Relaxed structures from a DFT study of an N vacancy near the interface of Si3N4 on the polar faces of Al0.25Ga0.75N

They can include metastable forms and reference structures, such as a clean host or a free molecule. Learned potentials proposed many of the starting structures, and made any amorphous part.

A reaction's end (Al20Ga55H22N145Si50, charge +2), relaxed in r2SCAN:
292
Lattice="11.4786 0 0 -0.4415 11.4701 0 -0.3003 -0.2072 23.7841" pbc="T T T"
H 7.218 10.343 0.025
N 10.198 1.194 0.476
N 0.048 6.627 0.541
N 9.182 4.402 0.684
N 6.986 1.984 0.782
N 3.836 2.709 0.842
N 0.753 3.515 0.844
N 6.089 5.025 0.764
N 2.121 8.901 0.843
N 10.557 9.68 0.82
N 4.305 11.076 0.785
N 3.1 5.806 0.945
N 8.3 7.37 0.914
N 5.239 8.043 0.908
N 1.633 0.418 0.956
N 7.458 10.426 1.003
Ga 8.737 2.499 1.238
Ga 10.135 7.857 1.323
Al 9.24 10.967 1.304
Ga 6.533 0.287 1.431
Ga 3.357 0.892 1.442
Al 0.4 1.678 1.359
Ga 5.688 3.192 1.402
Ga 10.955 4.871 1.398
Ga 7.835 5.571 1.438
Al 4.762 6.271 1.445
Ga 1.793 7.052 1.374
Al 0.832 10.189 1.411
Ga 2.58 4.098 1.453
Ga 6.981 8.633 1.535
Ga 3.897 9.329 1.498
N 9.21 10.95 3.227
N 0.343 1.769 3.274
N 8.773 2.534 3.25
N 10.952 4.859 3.31
N 10.087 7.854 3.29
N 0.845 10.088 3.327
N 6.513 0.226 3.376
N 3.478 0.971 3.391
N 5.651 3.339 3.359
N 2.565 4.072 3.404
N 7.811 5.56 3.365
N 4.813 6.343 3.372
N 1.726 7.126 3.374
N 6.933 8.626 3.447
N 3.884 9.334 3.425
Ga 1.668 0.46 3.904
Ga 10.076 1.259 3.922
Ga 6.982 2.035 3.929
Ga 9.187 4.305 3.945
Al 3.032 5.844 3.918
Ga 10.528 9.663 3.914
Ga 3.892 2.774 3.981
Ga 0.793 3.538 3.952
Al 6.074 5.075 3.973
Ga -0.045 6.623 3.978
Ga 8.313 7.354 3.966
Al 5.203 8.091 4.01
Al 2.123 8.87 3.99
Ga 7.436 10.447 3.955
Ga 4.331 11.158 4.024
N 1.669 0.49 5.892
N 10.063 1.261 5.877
N 6.96 1.993 5.908
N 3.878 2.787 5.93
N 0.753 3.582 5.912
N 9.225 4.333 5.904
N 6.081 5.075 5.867
N 2.981 5.872 5.854
N -0.052 6.585 5.936
N 8.303 7.381 5.912
N 5.169 8.153 5.897
N 2.143 8.88 5.903
N 10.506 9.677 5.879
N 7.388 10.48 5.914
N 4.348 11.157 5.981
Al 6.522 0.248 6.517
Ga 3.44 1 6.528
Ga 0.349 1.779 6.512
Ga 8.733 2.535 6.5
Ga 5.647 3.298 6.54
Ga 2.546 4.081 6.509
Al 10.955 4.833 6.51
Ga 7.842 5.583 6.502
Ga 4.752 6.349 6.522
Al 1.697 7.119 6.474
Ga 10.082 7.888 6.497
Ga 6.951 8.67 6.498
Al 3.878 9.398 6.506
Ga 0.804 10.173 6.513
Ga 9.172 10.953 6.502
N 6.501 0.267 8.431
N 10.956 4.836 8.417
N 1.695 7.131 8.38
N 10.061 7.924 8.447
N 3.902 9.377 8.409
N 3.405 1.055 8.496
N 0.366 1.763 8.483
N 8.723 2.549 8.451
N 5.602 3.344 8.519
N 2.58 4.049 8.485
N 7.779 5.587 8.456
N 4.791 6.364 8.504
N 6.91 8.662 8.46
N 0.804 10.231 8.534
N 9.154 10.968 8.458
Al 1.685 0.548 9.049
Ga 9.165 4.352 9.025
Ga -0.073 6.639 9.01
Ga 8.274 7.387 9.008
Al 5.189 8.138 9.038
Ga 2.147 8.889 9.039
Ga 4.28 11.19 9.047
Ga 10.051 1.282 9.075
Ga 6.95 2.048 9.084
Al 3.87 2.804 9.095
Ga 0.806 3.565 9.107
Al 6.062 5.089 9.091
Ga 2.988 5.848 9.084
Ga 10.461 9.711 9.07
Ga 7.38 10.455 9.063
N -0.044 6.696 10.946
N 8.311 7.415 10.928
N 1.639 0.563 10.968
N 10.033 1.339 11.027
N 3.865 2.813 11.008
N 9.162 4.364 10.96
N 6.052 5.099 11.045
N 5.157 8.159 10.953
N 7.377 10.462 11.037
N 4.227 11.12 10.996
N 7.006 2.047 11.066
N 0.783 3.545 11.12
N 2.908 5.9 11.05
N 2.141 8.895 11.085
N 10.443 9.778 11.112
Ga 0.796 10.225 11.293
Ga 10.942 4.911 11.521
Ga 6.963 8.644 11.543
Ga 6.428 0.238 11.585
Al 0.305 1.767 11.619
Al 8.76 2.623 11.571
Ga 5.629 3.277 11.639
Ga 7.841 5.662 11.606
Ga 4.689 6.374 11.581
Ga 10.065 7.925 11.586
Al 3.901 9.373 11.636
Ga 3.421 1.017 11.684
Al 1.625 7.149 11.652
Ga 9.071 11.086 11.718
Ga 2.562 4.093 11.778
H 0.259 1.489 13.193
H 3.492 1.048 13.259
N 6.091 0.089 13.428
N 8.976 2.948 13.381
N 7.023 8.272 13.428
N 10.825 5.208 13.466
N 8.077 5.774 13.536
N 10.046 7.814 13.486
N 1.456 7.208 13.565
N 4.06 8.806 13.623
N 5.576 3.234 13.735
N 2.916 4.276 13.674
N 4.54 6.385 13.658
N 9.024 0.001 13.779
H 1.447 9.903 13.835
H 6.548 3.492 13.945
H 0.003 4.518 13.865
Si 9.171 4.561 13.954
Si 8.448 7.418 14.023
Si -0.173 6.838 14.144
Si 5.549 7.782 14.108
H 4.036 9.692 14.142
H 0.455 2.601 14.276
Si 4.488 4.668 14.268
Si 2.94 7.501 14.345
H 9.317 10.952 14.307
Si 5.661 1.391 14.513
Si 6.964 11.212 14.477
Si 8.882 1.722 14.562
N 0.566 3.319 15.005
Si 2.173 3.836 15.148
Si 0.941 10.495 15.093
N 7.304 1.412 15.165
N 1.609 0.686 15.363
N 10.729 10.558 15.501
N 9.233 4.266 15.612
N 3.415 2.703 15.696
N 8.547 7.881 15.713
N 4.702 0.437 15.783
N 10.143 1.762 15.761
N 5.829 7.638 15.787
N 6.626 10.175 15.768
N -0.343 6.749 15.879
Si 10.643 3.39 16.042
N 4.715 4.836 15.968
N 3.021 7.725 16.041
Si -0.049 0.724 16.116
Si 3.075 1.138 16.149
H 9.063 5.03 16.254
N 1.957 5.183 16.268
Si 7.139 8.616 16.323
N 1.345 9.781 16.637
Si 9.854 7.539 16.769
Si 5.309 10.833 16.791
Si 4.559 3.334 16.863
Si 4.549 7.826 16.85
H 6.48 2.086 16.965
Si 0.51 5.685 17.029
Si 3.45 5.395 17.092
Si -0.294 10.102 17.131
N 4.276 9.502 17.33
Si 2.581 9.012 17.439
N -0.381 4.153 17.475
N 5.72 2.356 17.593
H 6.86 5.992 17.694
N -0.062 0.224 17.833
N 2.602 1.328 17.776
N 10.35 8.86 17.803
N 9.436 6.383 17.947
N 6.865 0.092 18.04
N 4.174 6.626 18.037
N 7.126 8.761 18.026
N 3.501 3.977 18.059
H 2.042 0.596 18.188
H 8.793 2.071 18.503
N 0.647 6.692 18.45
Si 7.965 5.939 18.663
Si 2.704 2.695 18.804
Si 7.402 10.351 18.765
N 9.708 2.144 18.942
Si 10.096 3.833 18.925
Si 5.912 1.252 19.03
N 8.394 4.375 19.214
Si 10.604 6.466 19.244
N 2.15 8.793 19.173
Si 10.425 0.63 19.271
N 9.023 10.637 19.347
Si 10.145 9.255 19.501
Si 6.549 8.101 19.605
N 5 -0.12 19.812
N 1.351 2.989 19.845
Si 4.339 6.226 19.752
Si 1.643 7.218 19.814
N 3.893 2.239 19.934
N 10.97 4.928 19.938
N 5.473 4.849 20.047
N 7.537 6.824 20.104
N 2.611 5.82 20.151
N 9.931 7.733 20.175
N 4.944 7.896 20.165
N 6.678 9.732 20.194
N 6.447 2.425 20.253
Si 7.149 3.996 20.319
N 2.169 0.288 20.357
N 0.015 9.85 20.436
Si 1.758 10.029 20.425
Si 1.165 4.614 20.493
Si 4.937 3.315 20.631
Si 3.802 0.694 20.656
Si 4.814 9.701 20.685
Si 1.155 1.557 20.926
N 11.019 0.898 20.997
H -0.344 10.655 20.969
Si 8.73 7.338 21.335
N 0.736 7.334 21.414
H 0.199 8.2 21.369
N 3.163 9.848 21.533
Si 7.292 10.066 21.798
N 8.393 0.255 22.011
N 7.367 4.295 22.048
N 0.802 4.802 22.198
N 9.576 5.997 22.214
N 8.239 8.714 22.18
H 7.583 0.81 22.313
N 4.088 0.92 22.33
N 4.517 3.616 22.269
N 5.554 10.126 22.281
Si 9.825 1.234 22.379
N 1.682 2.265 22.409
N 10.124 3.011 22.374
H 5.48 6.119 22.383
Si -0.137 6.216 22.512
Si 8.976 4.381 22.697
Si 5.774 4.732 22.797
Si 4.067 10.81 22.824
Si 3.434 2.388 22.91
Si 0.383 3.324 22.906
H 1.899 8.675 23.606
H 10.207 9.448 23.579
H 7.942 7.329 23.687
H 4.963 7.896 23.671

A reaction's end (Al20Ga55H22N145Si50, charge +2), relaxed in r2SCAN:
292
Lattice="11.4786 0 0 -0.4415 11.4701 0 -0.3003 -0.2072 23.7841" pbc="T T T"
H 7.216 10.349 0.027
N 10.196 1.2 0.474
N 0.04 6.629 0.545
N 9.174 4.407 0.686
N 6.983 1.989 0.777
N 3.829 2.72 0.845
N 0.746 3.521 0.844
N 6.081 5.032 0.767
N 2.119 8.906 0.844
N 10.557 9.684 0.819
N 4.305 11.09 0.8
N 1.632 0.422 0.947
N 3.094 5.813 0.936
N 8.296 7.374 0.915
N 5.234 8.05 0.907
N 7.457 10.431 1.004
Ga 8.731 2.504 1.243
Ga 10.131 7.863 1.328
Al 9.24 10.97 1.306
Ga 6.535 0.294 1.44
Ga 3.352 0.901 1.448
Al 0.399 1.681 1.36
Ga 5.686 3.197 1.404
Ga 10.948 4.874 1.404
Ga 7.828 5.576 1.442
Al 4.755 6.278 1.448
Ga 1.789 7.057 1.376
Al 0.832 10.194 1.412
Ga 2.574 4.108 1.456
Ga 6.977 8.639 1.536
Ga 3.894 9.335 1.501
N 8.775 2.533 3.248
N 9.212 10.95 3.226
N 0.345 1.77 3.272
N 10.952 4.86 3.311
N 10.088 7.854 3.289
N 0.847 10.09 3.326
N 6.516 0.227 3.379
N 3.477 0.972 3.392
N 5.651 3.338 3.358
N 2.564 4.075 3.402
N 7.811 5.56 3.365
N 4.811 6.343 3.37
N 1.725 7.127 3.373
N 6.933 8.626 3.444
N 3.884 9.334 3.425
Ga 1.669 0.46 3.91
Ga 10.079 1.258 3.924
Ga 6.985 2.034 3.932
Ga 9.189 4.303 3.946
Al 3.032 5.845 3.922
Ga 10.53 9.662 3.918
Ga 3.891 2.776 3.981
Ga 0.794 3.538 3.956
Al 6.073 5.074 3.972
Ga -0.044 6.623 3.981
Ga 8.314 7.355 3.966
Al 5.204 8.091 4.01
Al 2.124 8.871 3.991
Ga 7.438 10.445 3.957
Ga 4.332 11.159 4.025
N 1.673 0.485 5.893
N 10.07 1.256 5.876
N 6.968 1.985 5.904
N 3.879 2.783 5.925
N 0.759 3.578 5.912
N 9.235 4.326 5.901
N 6.086 5.068 5.862
N 2.984 5.868 5.853
N -0.047 6.581 5.935
N 8.309 7.378 5.905
N 5.174 8.148 5.893
N 2.146 8.875 5.903
N 10.511 9.671 5.88
N 7.394 10.473 5.911
N 4.352 11.152 5.978
Al 6.528 0.24 6.516
Ga 3.446 0.995 6.529
Ga 0.354 1.777 6.515
Ga 8.74 2.529 6.502
Ga 5.651 3.287 6.53
Ga 2.553 4.078 6.517
Al 10.963 4.829 6.514
Ga 7.852 5.578 6.492
Ga 4.756 6.343 6.52
Al 1.701 7.112 6.478
Ga 10.086 7.881 6.502
Ga 6.956 8.663 6.496
Al 3.883 9.391 6.505
Ga 0.808 10.168 6.516
Ga 9.177 10.948 6.503
N 6.51 0.252 8.426
N 10.971 4.831 8.419
N 7.8 5.576 8.436
N 1.702 7.12 8.38
N 10.068 7.91 8.45
N 3.91 9.366 8.406
N 3.414 1.045 8.493
N 0.376 1.76 8.483
N 8.734 2.539 8.451
N 5.611 3.318 8.496
N 2.592 4.043 8.49
N 4.802 6.349 8.493
N 6.919 8.65 8.451
N 0.809 10.223 8.534
N 9.161 10.96 8.456
Al 1.693 0.543 9.045
Ga 9.18 4.345 9.023
Ga -0.061 6.633 9.027
Ga 8.277 7.375 9.01
Al 5.199 8.122 9.036
Ga 2.155 8.875 9.034
Ga 4.289 11.178 9.046
Ga 10.063 1.272 9.075
Ga 6.96 2.032 9.079
Al 3.882 2.794 9.094
Ga 0.819 3.56 9.116
Al 6.083 5.063 9.055
Ga 3 5.845 9.1
Ga 10.463 9.698 9.065
Ga 7.386 10.439 9.063
N 8.306 7.399 10.93
N 5.165 8.137 10.94
N 1.647 0.553 10.961
N 10.053 1.324 11.028
N 3.88 2.797 11.006
N 9.188 4.352 10.956
N 6.1 5.037 10.961
N -0.029 6.694 10.966
N 7.386 10.441 11.032
N 4.237 11.101 10.995
N 7.027 2.017 11.062
N 0.802 3.54 11.131
N 2.929 5.904 11.064
N 2.141 8.886 11.074
N 10.447 9.763 11.104
Ga 0.798 10.213 11.256
Ga 10.96 4.908 11.527
Ga 6.439 0.213 11.584
Al 0.323 1.76 11.62
Al 8.779 2.611 11.558
Ga 5.652 3.255 11.622
Ga 7.842 5.633 11.592
Ga 4.757 6.314 11.565
Ga 10.056 7.914 11.591
Ga 6.955 8.627 11.56
Al 3.899 9.342 11.608
Ga 3.432 1.001 11.682
Al 1.646 7.15 11.699
Ga 9.079 11.067 11.705
Ga 2.59 4.097 11.784
H 0.303 1.478 13.202
H 3.476 1.017 13.254
N 6.11 0.06 13.433
N 9.011 2.938 13.366
N 10.84 5.234 13.484
N 8.093 5.755 13.517
N 4.973 6.166 13.473
N 9.967 7.842 13.494
N 6.962 8.299 13.455
N 1.362 7.348 13.588
N 3.988 8.802 13.621
N 5.601 3.166 13.749
N 2.962 4.305 13.665
N 9.05 -0.028 13.761
H 6.575 3.446 13.927
H 0.041 4.57 13.879
Si 9.186 4.553 13.944
Si 8.373 7.409 14.009
H 4.258 9.726 14.005
Si -0.235 6.893 14.138
Si 5.471 7.662 14.062
Si 4.562 4.69 14.22
H 0.504 2.616 14.253
H 9.349 10.918 14.273
Si 5.723 1.395 14.497
Si 8.925 1.697 14.532
Si 2.412 8.36 14.497
Si 6.99 11.178 14.472
N 0.623 3.298 15.015
Si 2.215 3.882 15.129
Si 1.029 10.296 15.148
N 7.358 1.386 15.153
N 1.722 0.498 15.416
N 10.762 10.524 15.471
N 9.262 4.244 15.603
N 10.213 1.744 15.705
N 3.404 2.706 15.695
N 8.453 7.822 15.72
N 4.761 0.472 15.79
N 5.701 7.673 15.766
N 6.635 10.184 15.796
N -0.363 6.83 15.899
Si 0.035 0.713 16.036
Si 10.683 3.38 16.028
N 4.704 4.845 15.953
Si 3.141 1.132 16.149
N 2.854 7.972 16.136
H 9.075 4.998 16.251
N 1.958 5.243 16.251
Si 7.056 8.593 16.312
H 0.853 8.607 16.741
Si 4.56 3.348 16.842
Si 9.762 7.534 16.773
Si 4.438 7.901 16.818
Si 5.344 10.883 16.808
N 1.127 9.604 16.887
H 6.483 2.109 16.983
Si 0.509 5.728 17.024
Si 3.447 5.394 17.077
Si -0.534 10.171 17.156
N 4.269 9.597 17.406
N -0.369 4.18 17.461
N 5.717 2.382 17.603
Si 2.618 9.097 17.642
H 6.832 6.009 17.704
N -0.111 0.276 17.802
N 2.605 1.322 17.769
N 10.159 8.895 17.808
N 3.494 3.986 18.048
N 9.414 6.373 17.959
N 4.1 6.679 18.004
N 7.065 8.769 18.023
N 6.87 0.131 18.065
H 2.039 0.599 18.189
N 0.623 6.772 18.448
H 8.753 2.115 18.521
Si 7.936 5.95 18.676
Si 2.701 2.703 18.794
Si 7.379 10.36 18.769
N 9.683 2.185 18.926
Si 10.084 3.868 18.903
Si 5.895 1.278 19.047
N 8.378 4.393 19.225
Si 10.588 6.489 19.242
Si 10.39 0.675 19.268
N 2.177 8.808 19.305
N 8.999 10.674 19.362
Si 10.098 9.274 19.539
Si 6.519 8.112 19.603
Si 4.306 6.249 19.729
N 4.988 -0.11 19.833
N 1.346 2.996 19.835
N 3.889 2.246 19.927
N 10.972 4.952 19.92
Si 1.618 7.229 19.859
N 5.446 4.874 20.03
N 2.582 5.825 20.148
N 7.516 6.843 20.111
N 9.918 7.74 20.189
N 4.915 7.907 20.167
N 6.665 9.738 20.202
N 6.428 2.449 20.267
Si 7.134 4.013 20.327
N 2.158 0.296 20.379
Si 1.153 4.618 20.49
N -0.019 9.871 20.46
Si 1.732 10.045 20.518
Si 4.916 3.343 20.628
Si 3.793 0.711 20.671
Si 4.8 9.716 20.707
Si 1.144 1.576 20.926
H -0.378 10.709 20.945
N 11.004 0.925 20.983
Si 8.711 7.346 21.344
N 0.718 7.349 21.442
H 0.173 8.21 21.398
N 3.152 9.868 21.593
Si 7.284 10.081 21.803
N 8.382 0.27 22.014
N 7.349 4.315 22.053
N 0.783 4.809 22.192
N 9.561 6.003 22.216
N 8.236 8.732 22.181
H 7.574 0.818 22.338
N 4.086 0.943 22.341
N 4.495 3.641 22.265
N 5.55 10.143 22.292
Si 9.811 1.247 22.387
N 1.672 2.28 22.407
N 10.11 3.022 22.374
H 5.465 6.135 22.386
Si -0.155 6.219 22.525
Si 8.96 4.389 22.703
Si 5.757 4.749 22.803
Si 4.067 10.834 22.847
Si 3.424 2.407 22.916
Si 0.37 3.334 22.909
H 1.901 8.681 23.607
H 10.206 9.452 23.578
H 7.938 7.328 23.689
H 4.957 7.902 23.67

A reaction's end (Al20Ga55H22N145Si50, charge +2), relaxed in HSE06:
292
Lattice="11.4786 0 0 -0.4415 11.4701 0 -0.3003 -0.2072 23.7841" pbc="T T T"
H 7.235 10.345 0.027
N 10.199 1.196 0.476
N 0.045 6.628 0.535
N 9.182 4.403 0.682
N 6.987 1.984 0.803
N 3.836 2.709 0.839
N 0.754 3.515 0.842
N 6.089 5.025 0.761
N 10.557 9.682 0.831
N 4.306 11.073 0.778
N 8.302 7.373 0.917
N 5.238 8.043 0.916
N 2.118 8.904 0.853
N 1.633 0.417 0.973
N 3.098 5.808 0.968
N 7.459 10.425 1.007
Ga 8.739 2.5 1.241
Ga 10.135 7.858 1.329
Al 9.241 10.969 1.313
Ga 6.534 0.284 1.433
Ga 3.361 0.892 1.442
Al 0.4 1.678 1.363
Ga 5.687 3.196 1.402
Ga 10.956 4.871 1.393
Ga 7.833 5.574 1.435
Ga 1.788 7.054 1.377
Al 0.831 10.19 1.427
Ga 2.58 4.095 1.455
Al 4.762 6.271 1.452
Ga 6.981 8.633 1.54
Ga 3.896 9.328 1.502
N 9.209 10.95 3.234
N 0.342 1.771 3.278
N 8.775 2.535 3.253
N 10.951 4.861 3.307
N 10.086 7.853 3.295
N 0.845 10.088 3.339
N 6.513 0.225 3.379
N 3.481 0.971 3.392
N 5.65 3.34 3.361
N 2.564 4.069 3.406
N 7.811 5.56 3.363
N 4.815 6.343 3.377
N 1.722 7.127 3.377
N 3.884 9.335 3.429
N 6.933 8.626 3.451
Ga 1.671 0.462 3.903
Ga 10.076 1.26 3.924
Ga 6.983 2.034 3.926
Ga 9.187 4.305 3.945
Al 3.032 5.845 3.913
Ga 10.526 9.661 3.919
Ga 3.893 2.776 3.983
Ga 0.79 3.541 3.952
Al 6.075 5.074 3.975
Ga -0.047 6.622 3.981
Ga 8.31 7.353 3.969
Al 5.202 8.091 4.013
Al 2.125 8.868 3.994
Ga 7.433 10.447 3.959
Ga 4.332 11.158 4.028
N 1.67 0.49 5.893
N 10.063 1.26 5.879
N 6.96 1.993 5.908
N 3.878 2.787 5.931
N 0.752 3.581 5.912
N 9.224 4.333 5.905
N 6.082 5.073 5.869
N 2.981 5.87 5.853
N -0.053 6.584 5.938
N 8.302 7.381 5.915
N 5.17 8.152 5.9
N 2.142 8.879 5.908
N 10.505 9.676 5.884
N 7.388 10.478 5.917
N 4.347 11.156 5.983
Al 6.522 0.247 6.518
Ga 3.44 1 6.529
Ga 0.348 1.778 6.511
Ga 8.732 2.533 6.5
Ga 5.646 3.297 6.539
Ga 2.546 4.08 6.507
Al 10.955 4.832 6.511
Ga 7.842 5.582 6.503
Ga 4.752 6.348 6.519
Al 1.698 7.115 6.473
Ga 10.081 7.886 6.5
Ga 6.95 8.67 6.499
Al 3.879 9.396 6.506
Ga 0.804 10.174 6.513
Ga 9.171 10.953 6.503
N 6.501 0.266 8.433
N 10.954 4.834 8.418
N 1.695 7.127 8.379
N 10.059 7.92 8.448
N 3.903 9.375 8.41
N 3.407 1.054 8.496
N 0.365 1.762 8.48
N 8.722 2.547 8.451
N 5.602 3.343 8.519
N 2.579 4.048 8.483
N 7.779 5.584 8.457
N 4.79 6.361 8.503
N 6.911 8.661 8.462
N 0.803 10.228 8.537
N 9.152 10.967 8.459
Al 1.684 0.549 9.044
Ga 9.164 4.349 9.024
Ga -0.073 6.637 9.008
Ga 8.273 7.384 9.009
Al 5.19 8.134 9.036
Ga 2.149 8.883 9.034
Ga 4.281 11.187 9.045
Ga 10.05 1.28 9.072
Ga 6.95 2.048 9.083
Al 3.869 2.804 9.094
Ga 0.806 3.562 9.103
Al 6.061 5.088 9.092
Ga 2.988 5.846 9.082
Ga 10.457 9.708 9.068
Ga 7.378 10.454 9.064
N -0.045 6.693 10.946
N 8.311 7.412 10.929
N 1.639 0.56 10.961
N 10.032 1.337 11.024
N 3.865 2.812 11.008
N 9.162 4.362 10.96
N 6.05 5.097 11.049
N 2.908 5.897 11.049
N 5.158 8.153 10.952
N 7.377 10.459 11.04
N 4.229 11.115 10.995
N 7.005 2.045 11.065
N 0.784 3.545 11.112
N 2.139 8.892 11.08
N 10.441 9.776 11.109
Ga 0.793 10.223 11.269
Ga 10.943 4.907 11.52
Ga 6.963 8.64 11.544
Ga 6.428 0.235 11.588
Al 0.305 1.768 11.608
Al 8.76 2.621 11.568
Ga 5.628 3.275 11.637
Ga 7.843 5.659 11.605
Ga 4.686 6.371 11.581
Ga 10.065 7.922 11.586
Al 3.9 9.366 11.627
Ga 3.42 1.012 11.675
Al 1.625 7.147 11.652
Ga 9.071 11.086 11.716
Ga 2.56 4.091 11.775
H 0.27 1.487 13.182
H 3.492 1.045 13.256
N 6.096 0.104 13.431
N 8.981 2.946 13.377
N 7.02 8.256 13.428
N 10.831 5.203 13.466
N 8.083 5.767 13.534
N 10.045 7.805 13.485
N 1.459 7.204 13.566
N 4.062 8.793 13.62
N 5.57 3.23 13.744
N 2.908 4.276 13.675
N 4.526 6.381 13.667
N 9.023 0.008 13.784
H 0.004 4.514 13.869
Si 9.18 4.558 13.948
H 1.465 9.897 13.855
H 6.539 3.495 13.952
Si 8.448 7.407 14.024
Si -0.172 6.833 14.142
Si 5.545 7.776 14.108
H 4.037 9.679 14.133
H 0.461 2.598 14.287
Si 4.476 4.658 14.276
Si 2.951 7.483 14.341
H 9.315 10.963 14.313
Si 5.664 1.401 14.517
Si 6.964 11.225 14.483
Si 8.886 1.728 14.564
N 0.569 3.317 15.011
Si 0.95 10.495 15.104
N 7.306 1.418 15.169
Si 2.172 3.842 15.155
N 1.615 0.686 15.372
N 10.74 10.563 15.504
N 9.237 4.259 15.605
N 3.417 2.713 15.695
N 8.546 7.879 15.712
N 4.706 0.451 15.782
N 10.151 1.762 15.759
N 5.832 7.637 15.785
N 6.625 10.178 15.765
N -0.348 6.745 15.876
Si 10.645 3.39 16.041
N 4.706 4.84 15.972
N 3.027 7.713 16.041
Si -0.041 0.725 16.119
Si 3.081 1.148 16.151
H 9.062 5.019 16.248
N 1.949 5.184 16.274
Si 7.138 8.619 16.317
N 1.346 9.779 16.643
Si 9.854 7.537 16.767
Si 4.554 7.827 16.848
Si 5.309 10.838 16.788
Si 4.551 3.34 16.869
H 6.465 2.078 16.964
Si 0.498 5.685 17.03
Si 3.443 5.405 17.091
Si -0.29 10.103 17.133
N 4.274 9.502 17.316
Si 2.584 9.003 17.433
N 11.091 4.159 17.474
N 5.709 2.353 17.592
H 6.862 5.998 17.698
N -0.058 0.225 17.834
N 2.599 1.342 17.773
N 10.348 8.86 17.798
N 9.441 6.381 17.948
N 6.852 0.096 18.039
N 4.173 6.632 18.038
N 7.121 8.767 18.021
N 3.502 3.988 18.066
H 2.038 0.61 18.182
N 0.645 6.695 18.446
H 8.788 2.081 18.543
Si 7.971 5.943 18.665
Si 2.711 2.699 18.808
Si 7.396 10.357 18.758
N 9.719 2.152 18.942
Si 10.099 3.841 18.924
Si 5.894 1.261 19.03
N 8.398 4.381 19.22
Si 10.607 6.472 19.246
N 2.156 8.789 19.168
Si 10.429 0.633 19.27
N 9.021 10.643 19.337
Si 10.142 9.26 19.49
Si 6.549 8.105 19.599
Si 4.338 6.23 19.749
N 5.002 -0.122 19.812
Si 1.642 7.217 19.806
N 3.91 2.228 19.924
N 1.363 2.997 19.852
N 10.978 4.933 19.936
N 5.472 4.854 20.058
N 2.61 5.825 20.15
N 7.536 6.827 20.101
N 6.448 2.436 20.247
N 9.927 7.74 20.172
N 4.946 7.901 20.16
N 6.679 9.735 20.19
N 2.168 0.291 20.35
Si 7.145 4.009 20.319
N 0.018 9.855 20.417
Si 1.762 10.03 20.411
Si 1.17 4.623 20.494
Si 4.941 3.313 20.632
Si 3.801 0.686 20.657
Si 4.817 9.707 20.68
Si 1.159 1.562 20.924
N 11.024 0.899 20.998
H -0.337 10.657 20.951
Si 8.726 7.34 21.33
H 0.184 8.19 21.342
N 0.725 7.328 21.396
N 3.167 9.861 21.52
Si 7.294 10.064 21.792
N 8.403 0.247 22.017
N 7.366 4.298 22.048
N 0.8 4.802 22.197
N 9.573 5.997 22.209
N 8.23 8.709 22.179
H 7.591 0.806 22.297
N 4.084 0.92 22.33
N 4.517 3.611 22.267
N 5.556 10.128 22.273
Si 9.831 1.231 22.383
N 1.683 2.265 22.41
N 10.125 3.009 22.379
H 5.469 6.117 22.382
Si -0.144 6.212 22.503
Si 8.975 4.381 22.697
Si 5.771 4.73 22.791
Si 4.071 10.811 22.817
Si 3.432 2.387 22.908
Si 0.381 3.323 22.904
H 1.888 8.687 23.618
H 10.212 9.456 23.593
H 7.948 7.338 23.692
H 4.964 7.889 23.681
